Relaxed structures from a DFT study of a Si dangling bond (backed by three Si, a centre of the Pb family) near the interface of SiO2 on Si0.75Ge0.25(110) strained to Si

They can include metastable forms and reference structures, such as a clean host or a free molecule. Learned potentials proposed many of the starting structures, and made any amorphous part.

A reaction's end (Ge24H7O73Si128, charge +1), relaxed in r2SCAN:
232
Lattice="10.8886 0 0 0 11.5491 0 -0.1192 0.8476 31.2664" pbc="T T T"
Si 1.511 4.102 0.544
Si 1.491 0.328 0.612
Si 7.931 2.164 0.628
Si 7.966 6.081 0.631
Si 1.464 7.905 0.65
Si 2.863 6.044 0.674
Si 2.724 9.888 0.697
Si 6.633 0.217 0.847
Si 2.899 2.207 0.766
Si 6.681 4.138 0.831
Si 6.713 8.039 0.839
Si 8.075 9.939 0.802
Si 9.495 2.208 2.449
Si 0.003 0.309 2.5
Si 0.018 4.126 2.451
Si 9.496 6.03 2.461
Ge 0.014 7.957 2.567
Si 9.541 9.93 2.616
Si 4.029 6.053 2.707
Si 3.987 9.911 2.686
Si 5.346 0.252 2.776
Si 4.045 2.186 2.781
Ge 5.4 4.127 2.804
Ge 5.393 8.001 2.788
Si 1.236 0.277 4.535
Si 8.157 2.2 4.456
Si 1.284 4.165 4.482
Si 8.197 6.05 4.486
Si 6.783 0.295 4.609
Ge 2.61 2.205 4.637
Si 2.665 6.053 4.596
Si 1.297 7.95 4.604
Ge 2.641 9.908 4.627
Ge 8.182 9.91 4.595
Si 6.854 4.135 4.651
Si 6.822 7.953 4.664
Si 5.453 0.265 6.549
Si 10.845 0.252 6.5
Ge 9.463 2.177 6.469
Ge -0.025 4.157 6.483
Si 5.465 4.151 6.546
Si 4.078 6.05 6.495
Si 9.493 6.095 6.456
Si 10.858 7.987 6.542
Ge 4.072 2.215 6.58
Si 5.429 7.979 6.561
Si 4.077 9.906 6.553
Si 9.508 9.897 6.573
Ge 8.117 6.071 8.411
Ge 1.34 0.276 8.46
Si 6.787 0.274 8.477
Si 2.695 2.229 8.519
Si 8.121 2.198 8.457
Si 1.329 4.115 8.467
Si 6.771 4.11 8.483
Ge 2.711 6.058 8.462
Si 1.333 8.004 8.468
Si 6.744 8.015 8.515
Si 2.731 9.883 8.49
Si 8.141 9.906 8.491
Si 9.485 2.196 10.383
Si -0.018 4.096 10.395
Ge 5.41 4.134 10.448
Si 4.072 6.095 10.417
Ge 9.538 6.072 10.384
Si 0.012 8.028 10.422
Si 9.509 9.91 10.409
Si -0.039 11.829 10.427
Ge 5.398 11.824 10.428
Si 4.007 2.212 10.452
Si 5.422 7.998 10.468
Si 4.029 9.872 10.459
Si 8.126 2.201 12.31
Si 1.313 4.115 12.336
Ge 2.672 6.077 12.34
Si 1.34 11.815 12.35
Si 2.671 2.199 12.38
Si 6.78 4.106 12.4
Ge 8.126 6.068 12.368
Si 1.301 8.031 12.399
Si 6.736 8.005 12.425
Si 2.702 9.909 12.41
Ge 8.156 9.909 12.384
Si 6.769 11.844 12.382
Ge 9.518 2.227 14.238
Si 4.059 2.192 14.284
Si 5.425 4.09 14.321
Si -0.014 4.174 14.27
Ge 4.096 6.077 14.319
Si 9.513 6.084 14.293
Si -0.032 7.991 14.349
Ge 0.011 11.788 14.34
Si 5.403 11.831 14.299
Si 5.426 8.041 14.39
Si 4.026 9.921 14.385
Si 9.479 9.874 14.378
Si 1.407 4.138 16.14
Si 2.705 2.19 16.189
Si 2.725 6.043 16.249
Ge 8.087 6.071 16.202
Si 6.803 11.867 16.184
Ge 8.233 2.232 16.281
Si 6.748 4.108 16.254
Si 8.095 9.911 16.292
Si 1.328 11.845 16.344
Ge 1.299 7.972 16.361
Si 6.69 8.029 16.389
Si 2.702 9.927 16.372
Si 0.18 4.205 18.088
Si 9.506 5.943 18.072
Si 9.67 2.33 18.211
Si 3.87 2.501 18.19
Si 5.479 4.178 18.234
Si 4.011 6.008 18.199
Si 9.448 9.95 18.202
Si 5.635 11.487 18.154
Si 10.688 7.956 18.265
Si -0.031 11.816 18.285
Si 5.311 7.915 18.38
Si 3.966 9.89 18.395
H 4.6 1.139 18.513
H 2.992 2.417 19.388
O 8.618 2.753 19.408
O 8.572 5.508 19.365
O 1.058 4.355 19.492
O 6.566 11.606 19.467
O 6.375 4.093 19.611
O 3.103 6.004 19.565
O 8.641 10.037 19.647
O 0.883 11.601 19.636
O 6.111 7.654 19.81
O 3.165 10.328 19.768
Si 7.958 4.13 19.965
Si 1.922 5.347 20.451
Si 7.516 10.794 20.515
Si 0.297 7.928 20.554
Si 1.795 10.667 20.601
O 1.023 6.551 21.037
O 1.123 9.255 20.985
H 9.869 7.978 21.213
Si 6.121 8.159 21.349
O 6.68 9.681 21.323
O 8.263 4.139 21.519
O 8.1 11.892 21.529
O 2.539 4.51 21.668
O 4.635 8.208 21.999
O 1.988 11.475 21.966
O 6.998 7.182 22.309
O 3.128 2.108 22.59
O 4.985 3.988 22.588
Si 3.389 3.696 22.753
Si 7.722 0.834 23.033
O 6.637 2.02 23.019
Si 8.745 4.6 22.975
O 9.208 6.16 23.031
Si 2.117 0.991 23.18
O 9.992 3.709 23.449
Si 8.115 7.268 23.505
O 0.74 1.698 23.648
Si 6.107 3.417 23.628
Si 4.448 8.334 23.612
O 8.423 8.865 23.657
O 9.066 1.264 23.785
O 7.03 11.159 23.79
O 7.396 4.372 23.86
O 3.212 9.287 23.973
Si 10.239 2.289 24.194
O 4.122 6.861 24.216
O 5.83 8.918 24.236
O 2.954 4.064 24.275
Si 7.236 9.706 24.422
O 2.719 11.781 24.477
O 0.795 10.101 24.808
H 0.349 9.259 24.926
Si 2.394 10.269 24.976
O 5.351 3.265 25.059
O 7.833 6.852 25.061
Si 3.906 3.803 25.575
O 10.144 2.539 25.795
Si 3.622 6.701 25.757
O 2.019 6.963 25.857
O 7.596 9.915 25.981
O 10.303 7.172 26.117
O 9.097 4.89 26.334
O 4.02 5.238 26.322
Si 8.828 6.484 26.294
O 3.257 2.688 26.524
O 2.857 10.008 26.508
H 6.703 12.261 26.486
O 4.391 7.853 26.576
Si 0.815 7.039 26.932
Si 9.474 3.444 26.961
Si 6.774 10.895 27.001
O 5.301 10.296 27.172
Si 4.077 9.277 27.283
O 8.13 2.808 27.614
O 8.156 7.047 27.644
O 1.371 1.313 27.79
O 0.876 5.756 27.884
O 1.017 8.309 27.895
Si 2.648 2.283 27.954
O 10.477 3.584 28.225
O 7.473 10.875 28.457
O 9.861 12.035 28.546
O 2.177 3.633 28.724
O 9.684 9.432 28.709
O 3.738 1.486 28.848
Si 0.795 4.466 28.83
O 3.86 8.89 28.842
O 7.382 4.958 28.92
Si 7.453 3.359 28.982
Si 7.434 6.557 28.997
Si 0.534 12.132 28.96
O 5.93 2.844 29.065
O 5.929 7.157 29.08
Si 0.358 9.189 29.062
O 1.111 10.624 29.132
Si 8.934 10.816 29.096
Si 4.771 7.995 29.848
Si 4.804 2.068 29.914
O 8.306 2.914 30.301
O 8.324 6.985 30.295
O 0.655 1.343 30.389
O 0.55 4.878 30.375
O 0.476 8.518 30.526
O 3.786 6.986 30.65
O 8.871 10.909 30.704
O 5.523 0.909 30.781
H 3.556 10.751 30.829
O 4.005 3.057 30.916
O 5.513 9.01 30.862
H 5.586 5.036 30.983

A reaction's end (Ge24H7O73Si128, charge +1), relaxed in r2SCAN:
232
Lattice="10.8886 0 0 0 11.5491 0 -0.1192 0.8476 31.2664" pbc="T T T"
Si 1.51 4.102 0.544
Si 1.491 0.327 0.611
Si 7.93 2.163 0.627
Si 7.965 6.08 0.628
Si 1.463 7.904 0.647
Si 2.862 6.043 0.673
Si 2.724 9.887 0.695
Si 6.632 0.216 0.846
Si 2.898 2.207 0.766
Si 6.681 4.137 0.83
Si 6.712 8.039 0.837
Si 8.075 9.938 0.801
Si 9.494 2.205 2.448
Si 0.003 0.306 2.498
Si 0.017 4.123 2.451
Si 9.495 6.027 2.459
Ge 0.014 7.954 2.565
Si 9.54 9.927 2.615
Si 4.028 6.051 2.706
Si 3.987 9.908 2.685
Si 5.346 0.25 2.775
Si 4.044 2.183 2.781
Ge 5.4 4.125 2.803
Ge 5.393 7.998 2.787
Si 1.236 0.273 4.533
Si 8.157 2.196 4.455
Si 1.283 4.161 4.482
Si 8.197 6.046 4.486
Si 6.783 0.291 4.608
Ge 2.61 2.201 4.636
Si 2.664 6.048 4.595
Si 1.297 7.945 4.602
Ge 2.641 9.904 4.626
Ge 8.181 9.906 4.592
Si 6.854 4.131 4.65
Si 6.822 7.948 4.662
Si 10.845 0.246 6.497
Si 5.453 0.259 6.55
Ge 9.463 2.171 6.469
Si 5.466 4.145 6.546
Ge -0.025 4.151 6.484
Si 4.078 6.043 6.495
Si 9.494 6.089 6.457
Si 10.858 7.981 6.541
Ge 4.072 2.209 6.579
Si 5.429 7.973 6.56
Si 4.077 9.9 6.552
Si 9.508 9.89 6.569
Ge 8.118 6.063 8.414
Ge 1.34 0.268 8.457
Si 6.787 0.266 8.478
Si 2.696 2.221 8.518
Si 8.121 2.19 8.457
Si 1.329 4.107 8.469
Si 6.772 4.102 8.482
Ge 2.711 6.05 8.461
Si 1.333 7.996 8.467
Si 6.745 8.006 8.513
Si 2.732 9.875 8.489
Si 8.141 9.898 8.486
Si 9.485 2.188 10.383
Si -0.017 4.087 10.399
Ge 5.41 4.124 10.447
Si 4.071 6.085 10.417
Ge 9.538 6.062 10.389
Si 0.013 8.018 10.422
Si 9.51 9.899 10.4
Si -0.039 11.82 10.422
Ge 5.4 11.815 10.433
Si 4.007 2.202 10.451
Si 5.422 7.986 10.466
Si 4.031 9.863 10.458
Si 8.127 2.193 12.311
Si 1.315 4.103 12.342
Ge 2.672 6.065 12.34
Si 1.341 11.803 12.342
Si 2.673 2.187 12.379
Si 6.776 4.094 12.402
Ge 8.129 6.053 12.378
Si 1.303 8.019 12.399
Si 6.737 7.991 12.422
Si 2.704 9.898 12.408
Ge 8.154 9.894 12.368
Si 6.774 11.833 12.387
Ge 9.52 2.218 14.239
Si 4.06 2.163 14.283
Si 5.411 4.079 14.319
Si 0.005 4.155 14.288
Ge 4.096 6.077 14.323
Si 9.522 6.064 14.305
Si -0.034 7.981 14.347
Ge -0.004 11.769 14.318
Si 5.421 11.821 14.312
Si 5.427 8.038 14.387
Si 4.028 9.921 14.382
Si 9.471 9.857 14.356
Si 2.709 2.141 16.188
Si 1.441 4.106 16.157
Si 6.78 4.066 16.223
Si 2.717 6.042 16.25
Ge 8.095 6.065 16.225
Si 6.773 11.827 16.236
Ge 8.237 2.174 16.282
Si 8.092 9.905 16.261
Si 1.302 11.816 16.32
Ge 1.295 7.98 16.361
Si 6.693 8.027 16.383
Si 2.707 9.924 16.369
Si 0.205 4.196 18.088
Si 9.551 5.956 18.078
Si 3.887 1.894 18.195
Si 9.677 2.332 18.206
Si 5.607 4.433 18.212
Si 3.99 6.123 18.204
Si 9.402 9.968 18.185
Si 5.508 11.767 18.205
Si 10.683 7.991 18.268
Si -0.045 11.806 18.279
Si 5.318 8.014 18.374
Si 3.99 9.997 18.38
H 4.428 3.35 18.489
H 2.993 1.905 19.385
O 8.621 2.774 19.398
O 8.673 5.533 19.416
O 1.089 4.333 19.49
O 6.446 11.756 19.546
O 6.436 4.213 19.589
O 3.117 6.008 19.579
O 8.508 10.098 19.567
O 0.86 11.571 19.632
O 6.109 7.693 19.8
O 3.146 10.308 19.767
Si 8.022 4.162 19.98
Si 1.927 5.343 20.452
Si 7.429 10.87 20.488
Si 0.292 7.931 20.555
Si 1.786 10.656 20.604
O 1.008 6.541 21.017
O 1.118 9.247 21.016
H 9.857 7.981 21.202
Si 6.113 8.2 21.341
O 6.628 9.736 21.311
O 8.281 4.127 21.537
O 8.1 11.905 21.523
O 2.545 4.52 21.675
O 4.629 8.21 22
O 1.98 11.486 21.958
O 7.01 7.225 22.288
O 3.134 2.113 22.588
O 4.99 3.995 22.591
Si 3.395 3.7 22.758
Si 7.729 0.846 23.026
O 6.641 2.031 23.022
Si 8.753 4.613 22.992
O 9.204 6.175 23.024
Si 2.119 0.997 23.175
O 10.004 3.733 23.472
Si 8.116 7.29 23.496
O 0.749 1.713 23.65
Si 6.112 3.426 23.633
Si 4.448 8.341 23.612
O 8.427 8.884 23.661
O 9.075 1.283 23.771
O 7.04 11.178 23.796
O 7.397 4.385 23.866
O 3.208 9.287 23.976
Si 10.246 2.3 24.197
O 4.128 6.866 24.219
O 5.83 8.934 24.23
O 2.958 4.067 24.278
Si 7.236 9.722 24.423
O 2.722 11.784 24.47
O 0.793 10.112 24.807
H 0.343 9.273 24.925
Si 2.393 10.274 24.974
O 5.355 3.275 25.064
O 7.834 6.864 25.052
Si 3.909 3.809 25.579
O 10.144 2.54 25.799
Si 3.623 6.707 25.758
O 2.019 6.966 25.854
O 7.589 9.923 25.984
O 10.302 7.173 26.115
O 9.091 4.893 26.328
O 4.02 5.245 26.326
Si 8.825 6.489 26.287
H 6.696 0.72 26.493
O 3.26 2.693 26.528
O 2.855 10.015 26.508
O 4.389 7.861 26.576
Si 0.815 7.042 26.929
Si 9.471 3.45 26.96
Si 6.769 10.902 27.006
O 5.296 10.303 27.182
Si 4.073 9.284 27.285
O 8.127 2.811 27.612
O 8.151 7.048 27.638
O 1.369 1.317 27.789
O 0.878 5.762 27.884
O 1.015 8.314 27.89
Si 2.646 2.287 27.955
O 10.473 3.594 28.225
O 7.472 10.879 28.461
O 9.86 12.037 28.546
O 2.174 3.636 28.725
O 9.683 9.435 28.707
O 3.735 1.487 28.85
Si 0.793 4.471 28.83
O 3.854 8.891 28.843
O 7.378 4.96 28.918
Si 7.45 3.361 28.981
Si 7.43 6.559 28.992
Si 0.533 12.134 28.959
O 5.928 2.844 29.064
O 5.925 7.16 29.077
Si 0.358 9.191 29.059
O 1.11 10.626 29.129
Si 8.934 10.819 29.096
Si 4.768 7.996 29.847
Si 4.803 2.068 29.914
O 8.305 2.916 30.299
O 8.322 6.986 30.291
O 0.655 1.345 30.388
O 0.548 4.881 30.375
O 0.477 8.519 30.522
O 3.785 6.985 30.65
O 8.873 10.91 30.704
O 5.522 0.909 30.78
H 3.556 10.75 30.828
O 4.005 3.058 30.916
O 5.511 9.01 30.861
H 5.585 5.034 30.982

A reaction's end (Ge24H7O73Si128, charge +1), relaxed in r2SCAN:
232
Lattice="10.8886 0 0 0 11.5491 0 -0.1192 0.8476 31.2664" pbc="T T T"
Si 1.513 4.102 0.545
Si 1.492 0.326 0.607
Si 7.929 2.163 0.631
Si 7.964 6.081 0.63
Si 1.465 7.904 0.642
Si 2.864 6.042 0.674
Si 2.725 9.886 0.693
Si 6.632 0.216 0.846
Si 2.899 2.205 0.765
Si 6.681 4.137 0.831
Si 6.712 8.04 0.834
Si 8.076 9.938 0.797
Si 9.494 2.205 2.448
Si 0.016 4.124 2.448
Si 0.002 0.306 2.493
Si 9.495 6.029 2.459
Ge 0.014 7.954 2.56
Si 9.54 9.927 2.612
Si 4.029 6.053 2.707
Si 3.985 9.908 2.683
Si 5.345 0.249 2.775
Si 4.046 2.183 2.778
Ge 5.399 4.126 2.803
Ge 5.393 8.001 2.784
Si 1.234 0.273 4.529
Si 8.156 2.197 4.454
Si 1.282 4.163 4.478
Si 8.196 6.048 4.484
Si 6.783 0.291 4.607
Ge 2.607 2.202 4.628
Si 6.853 4.133 4.65
Si 2.663 6.051 4.593
Si 1.295 7.947 4.599
Ge 2.638 9.905 4.623
Ge 8.181 9.907 4.59
Si 6.821 7.95 4.66
Si 10.842 0.248 6.493
Si 5.451 0.26 6.547
Ge 9.46 2.174 6.467
Si 5.464 4.148 6.545
Ge 10.86 4.154 6.478
Si 4.076 6.046 6.492
Si 9.491 6.092 6.454
Si 10.856 7.983 6.538
Si 4.075 9.902 6.548
Ge 4.072 2.211 6.567
Si 5.427 7.976 6.556
Si 9.506 9.892 6.568
Ge 8.113 6.068 8.408
Ge 1.337 0.271 8.452
Si 6.785 0.269 8.476
Si 2.691 2.225 8.499
Si 8.118 2.194 8.453
Si 1.327 4.113 8.46
Si 6.768 4.107 8.484
Ge 2.709 6.054 8.458
Si 1.33 7.999 8.464
Si 6.739 8.011 8.511
Si 2.728 9.878 8.485
Si 8.137 9.9 8.484
Si 4.011 2.207 10.421
Si 9.481 2.192 10.379
Si -0.025 4.094 10.387
Si 4.067 6.091 10.414
Ge 9.531 6.069 10.384
Si 0.009 8.022 10.419
Si 9.505 9.902 10.4
Ge 5.398 11.816 10.43
Si 10.842 11.822 10.416
Ge 5.41 4.132 10.452
Si 5.419 7.993 10.464
Si 4.024 9.867 10.454
Si 2.653 2.194 12.326
Si 8.122 2.197 12.306
Si 1.305 4.117 12.328
Ge 2.669 6.075 12.337
Si 1.332 11.804 12.337
Si 6.775 4.1 12.413
Ge 8.121 6.064 12.371
Si 1.293 8.025 12.399
Si 6.731 8 12.422
Si 2.698 9.901 12.405
Ge 8.155 9.9 12.375
Si 6.771 11.837 12.387
Si 4.076 2.176 14.198
Ge 9.499 2.225 14.243
Si 5.423 4.092 14.344
Si -0.031 4.172 14.258
Ge 4.097 6.079 14.314
Si 9.498 6.085 14.307
Ge -0.014 11.783 14.317
Si 5.417 11.817 14.313
Si -0.034 7.987 14.354
Si 5.428 8.04 14.392
Si 4.025 9.921 14.376
Si 9.463 9.863 14.377
Si 2.542 2.165 15.934
Si 1.397 4.17 16.131
Ge 8.072 6.058 16.223
Ge 8.2 2.2 16.273
Si 6.729 4.089 16.302
Si 2.747 6.051 16.255
Si 8.073 9.914 16.284
Si 1.293 11.795 16.341
Si 6.75 11.841 16.253
Ge 1.314 7.98 16.358
Si 6.684 8.024 16.396
Si 2.728 9.924 16.375
H 3.69 2.283 17.103
Si 0.187 4.195 18.085
Si 9.542 5.963 18.064
Si 9.649 2.34 18.189
Si 4.011 6.018 18.225
Si 9.424 9.954 18.189
Si 5.496 4.202 18.327
Si 10.701 7.981 18.253
Si 5.516 11.733 18.253
Si -0.059 11.822 18.297
Si 5.299 7.953 18.384
Si 3.992 9.97 18.405
Si 4.323 2.186 18.543
H 3.122 2.159 19.421
O 8.583 2.796 19.361
O 8.677 5.556 19.411
O 1.071 4.329 19.485
O 6.53 11.664 19.536
O 3.071 6.034 19.569
O 8.596 10.042 19.616
O 0.857 11.591 19.642
O 6.433 4.26 19.682
O 6.112 7.678 19.807
O 3.12 10.286 19.773
Si 8.022 4.189 19.986
Si 1.906 5.345 20.448
Si 7.497 10.812 20.513
Si 0.269 7.922 20.551
Si 1.766 10.65 20.609
O 0.981 6.534 21.028
O 1.075 9.251 21.015
H 9.826 7.963 21.178
Si 6.125 8.172 21.349
O 6.684 9.693 21.34
O 8.389 4.116 21.524
O 8.142 11.875 21.538
O 2.534 4.516 21.665
O 4.637 8.212 21.999
O 1.971 11.472 21.966
O 7.002 7.19 22.309
O 3.121 2.107 22.576
O 4.982 3.98 22.568
Si 3.386 3.694 22.745
Si 7.74 0.842 23.024
O 6.644 2.022 22.984
Si 8.784 4.612 22.993
O 9.219 6.179 23.042
Si 2.115 0.989 23.176
O 10.026 3.746 23.519
Si 8.113 7.276 23.51
Si 6.115 3.417 23.601
Si 4.449 8.34 23.61
O 0.745 1.701 23.659
O 8.421 8.871 23.67
O 9.067 1.302 23.788
O 7.401 4.378 23.824
O 7.045 11.178 23.798
O 3.204 9.282 23.971
Si 10.252 2.3 24.217
O 4.131 6.864 24.214
O 5.825 8.938 24.237
O 2.962 4.059 24.269
Si 7.234 9.72 24.425
O 2.726 11.78 24.47
O 0.795 10.11 24.812
H 0.347 9.267 24.909
O 5.365 3.267 25.037
Si 2.395 10.27 24.973
O 7.828 6.847 25.064
Si 3.921 3.801 25.565
O 10.156 2.523 25.822
Si 3.628 6.699 25.753
O 2.025 6.957 25.853
O 7.588 9.924 25.986
O 10.304 7.161 26.111
O 9.094 4.881 26.336
O 4.032 5.236 26.313
Si 8.828 6.476 26.292
O 3.277 2.687 26.52
O 2.862 10.009 26.505
H 6.682 12.266 26.493
O 4.393 7.852 26.576
Si 0.817 7.035 26.925
Si 9.476 3.439 26.972
Si 6.767 10.9 27.009
O 5.3 10.291 27.196
Si 4.075 9.273 27.286
O 8.13 2.803 27.621
O 8.162 7.043 27.645
O 1.378 1.315 27.781
Si 2.656 2.284 27.946
O 0.88 5.757 27.882
O 1.015 8.31 27.884
O 10.475 3.588 28.238
O 7.477 10.888 28.461
O 9.867 12.039 28.543
O 2.182 3.634 28.715
O 9.686 9.437 28.705
O 3.74 1.485 28.846
Si 0.8 4.467 28.829
O 3.85 8.878 28.843
O 7.384 4.957 28.924
Si 7.453 3.358 28.987
Si 7.436 6.556 28.996
Si 0.542 12.133 28.952
O 5.93 2.844 29.068
O 5.93 7.156 29.078
Si 0.361 9.19 29.053
O 1.116 10.624 29.122
Si 8.939 10.822 29.094
Si 4.769 7.99 29.846
Si 4.804 2.067 29.913
O 8.306 2.912 30.306
O 8.325 6.985 30.295
O 0.665 1.343 30.381
O 0.56 4.88 30.374
O 0.481 8.518 30.517
O 3.791 6.978 30.653
O 8.878 10.913 30.703
O 5.521 0.908 30.782
H 3.558 10.75 30.826
O 4.003 3.057 30.913
O 5.511 9.009 30.858
H 5.584 5.033 30.983

A reaction's end (Ge24H7O73Si128, charge +1), relaxed in r2SCAN:
232
Lattice="10.8886 0 0 0 11.5491 0 -0.1192 0.8476 31.2664" pbc="T T T"
Si 1.507 4.094 0.543
Si 1.495 0.326 0.607
Si 7.935 2.162 0.623
Si 7.97 6.079 0.632
Si 1.467 7.902 0.645
Si 2.86 6.036 0.674
Si 2.728 9.885 0.691
Si 6.636 0.217 0.844
Si 2.902 2.205 0.766
Si 6.687 4.135 0.829
Si 6.717 8.037 0.84
Si 8.078 9.938 0.8
Si 9.498 2.204 2.445
Si 0.007 0.306 2.493
Si 0.02 4.122 2.452
Si 9.501 6.028 2.46
Ge 0.02 7.954 2.564
Si 9.545 9.927 2.613
Si 4.03 6.049 2.706
Si 3.991 9.908 2.681
Si 5.35 0.25 2.774
Si 4.05 2.183 2.78
Ge 5.404 4.125 2.801
Ge 5.395 7.997 2.787
Si 1.242 0.274 4.525
Si 8.162 2.197 4.453
Si 1.288 4.162 4.482
Si 8.203 6.047 4.484
Si 6.788 0.292 4.606
Ge 2.615 2.202 4.634
Si 6.859 4.132 4.647
Si 2.669 6.05 4.595
Si 1.303 7.947 4.6
Ge 2.647 9.905 4.622
Ge 8.186 9.906 4.591
Si 6.827 7.949 4.661
Si 10.85 0.249 6.486
Si 5.46 0.262 6.547
Ge 9.468 2.175 6.467
Si 5.472 4.149 6.542
Ge -0.019 4.154 6.484
Si 4.084 6.047 6.493
Si 9.501 6.092 6.454
Si -0.024 7.984 6.538
Si 4.086 9.903 6.546
Ge 4.08 2.212 6.575
Si 5.436 7.975 6.558
Si 9.514 9.893 6.568
Ge 1.351 0.273 8.438
Ge 8.127 6.067 8.409
Si 6.794 0.271 8.477
Si 2.705 2.227 8.513
Si 8.127 2.196 8.454
Si 1.337 4.112 8.467
Si 6.779 4.108 8.478
Ge 2.72 6.054 8.461
Si 1.343 8.001 8.463
Si 6.752 8.009 8.511
Si 2.741 9.879 8.483
Si 8.146 9.902 8.486
Si 4.019 2.21 10.444
Si 9.491 2.195 10.381
Si -0.009 4.092 10.398
Ge 5.423 4.132 10.445
Si 4.08 6.09 10.416
Ge 9.55 6.07 10.381
Si 0.023 8.025 10.417
Si 9.517 9.903 10.401
Si -0.035 11.826 10.392
Ge 5.409 11.821 10.431
Si 5.434 7.99 10.466
Si 4.042 9.867 10.45
Si 8.135 2.199 12.314
Si 1.321 4.109 12.342
Ge 2.683 6.069 12.341
Si 1.362 11.813 12.29
Si 2.688 2.2 12.373
Si 6.793 4.109 12.397
Ge 8.146 6.062 12.368
Si 1.312 8.022 12.394
Si 6.747 7.995 12.425
Si 2.712 9.9 12.397
Ge 8.162 9.905 12.376
Si 6.779 11.841 12.389
Ge -0.003 11.787 14.248
Si 4.093 2.197 14.264
Ge 9.518 2.236 14.255
Si 5.454 4.098 14.326
Si 0.011 4.162 14.291
Ge 4.093 6.07 14.329
Si 9.523 6.068 14.304
Si -0.03 7.982 14.339
Si 5.431 11.833 14.317
Si 5.435 8.028 14.392
Si 4.048 9.923 14.363
Si 9.484 9.86 14.369
Si 1.575 11.847 16.021
Si 2.847 2.239 16.241
Si 1.429 4.106 16.169
Ge 8.087 6.058 16.207
Ge 8.197 2.186 16.281
Si 6.74 4.099 16.289
Si 2.714 6.04 16.264
Si 8.078 9.91 16.264
Si 6.75 11.825 16.263
Ge 1.284 7.97 16.354
Si 6.687 8.018 16.4
Si 2.753 9.868 16.38
H 0.539 0.534 17.239
Si 0.187 4.194 18.117
Si 9.511 5.952 18.078
Si 4.122 2.192 18.234
Si 9.578 2.395 18.249
Si 4.001 6.016 18.206
Si 9.344 9.881 18.219
Si 5.454 11.807 18.224
Si 5.418 4.149 18.254
Si 10.699 7.961 18.288
Si 5.286 7.95 18.389
Si 4.006 9.986 18.404
Si 10.592 11.819 18.588
H 3.156 2.169 19.373
O 8.505 2.842 19.399
O 8.571 5.577 19.382
O 1.048 4.328 19.526
O 6.443 11.739 19.539
O 6.316 4.228 19.64
O 3.067 6.019 19.56
O 8.437 10 19.595
O 0.817 11.586 19.728
O 6.081 7.674 19.822
O 3.097 10.299 19.755
Si 7.894 4.23 19.983
Si 1.919 5.337 20.464
Si 7.378 10.834 20.497
Si 0.288 7.912 20.584
Si 1.787 10.637 20.654
O 1.004 6.53 21.058
O 1.095 9.241 21.054
H 9.843 7.966 21.208
O 6.557 9.73 21.338
Si 6.071 8.182 21.358
O 8.235 4.203 21.528
O 8.097 11.861 21.512
O 2.554 4.508 21.677
O 4.587 8.19 22.016
O 2.009 11.466 21.998
O 6.98 7.222 22.312
O 3.154 2.105 22.609
O 5 3.998 22.598
Si 3.407 3.697 22.761
Si 7.735 0.838 23.01
O 6.663 2.038 22.998
Si 8.741 4.628 22.986
O 9.195 6.19 23.047
Si 2.135 0.999 23.201
O 9.993 3.727 23.428
Si 8.095 7.296 23.511
O 0.758 1.724 23.646
Si 6.123 3.42 23.632
Si 4.421 8.339 23.628
O 9.093 1.267 23.738
O 8.401 8.891 23.665
O 7.031 11.191 23.8
O 7.405 4.378 23.885
O 3.176 9.279 23.993
Si 10.244 2.305 24.172
O 4.123 6.863 24.238
O 5.799 8.954 24.235
O 2.968 4.067 24.282
Si 7.211 9.732 24.426
O 2.717 11.785 24.504
O 0.777 10.125 24.841
H 0.319 9.29 24.958
Si 2.379 10.274 25
O 5.362 3.254 25.061
O 7.818 6.873 25.069
Si 3.92 3.799 25.58
O 10.128 2.55 25.774
Si 3.625 6.695 25.777
O 2.02 6.946 25.873
O 7.566 9.931 25.987
O 10.3 7.177 26.115
O 9.09 4.9 26.329
O 4.036 5.232 26.334
Si 8.821 6.495 26.292
H 6.665 0.723 26.505
O 3.267 2.685 26.527
O 2.849 10.006 26.527
O 4.387 7.852 26.595
Si 9.466 3.451 26.948
Si 0.808 7.038 26.938
Si 6.753 10.905 27.017
O 5.287 10.296 27.213
Si 4.066 9.273 27.305
O 8.125 2.812 27.605
O 8.157 7.054 27.648
O 1.372 1.314 27.786
O 0.856 5.765 27.902
O 1.012 8.315 27.892
Si 2.648 2.285 27.953
O 10.475 3.58 28.21
O 7.472 10.888 28.464
O 9.861 12.04 28.544
O 2.173 3.637 28.717
O 9.681 9.438 28.706
Si 0.785 4.461 28.83
O 3.734 1.488 28.853
O 7.385 4.96 28.919
O 3.844 8.878 28.861
Si 7.452 3.36 28.977
Si 7.434 6.558 28.998
Si 0.535 12.134 28.957
O 5.929 2.845 29.062
O 5.929 7.156 29.084
Si 0.355 9.192 29.061
O 1.109 10.626 29.131
Si 8.934 10.823 29.096
Si 4.805 2.071 29.914
Si 4.769 7.987 29.857
O 8.307 2.912 30.294
O 8.328 6.984 30.296
O 0.66 1.347 30.385
O 0.54 4.859 30.379
O 0.474 8.519 30.524
O 3.793 6.97 30.659
O 8.877 10.913 30.704
O 5.524 0.911 30.78
H 3.56 10.749 30.824
O 4.008 3.062 30.915
O 5.511 9.005 30.868
H 5.592 5.034 30.98
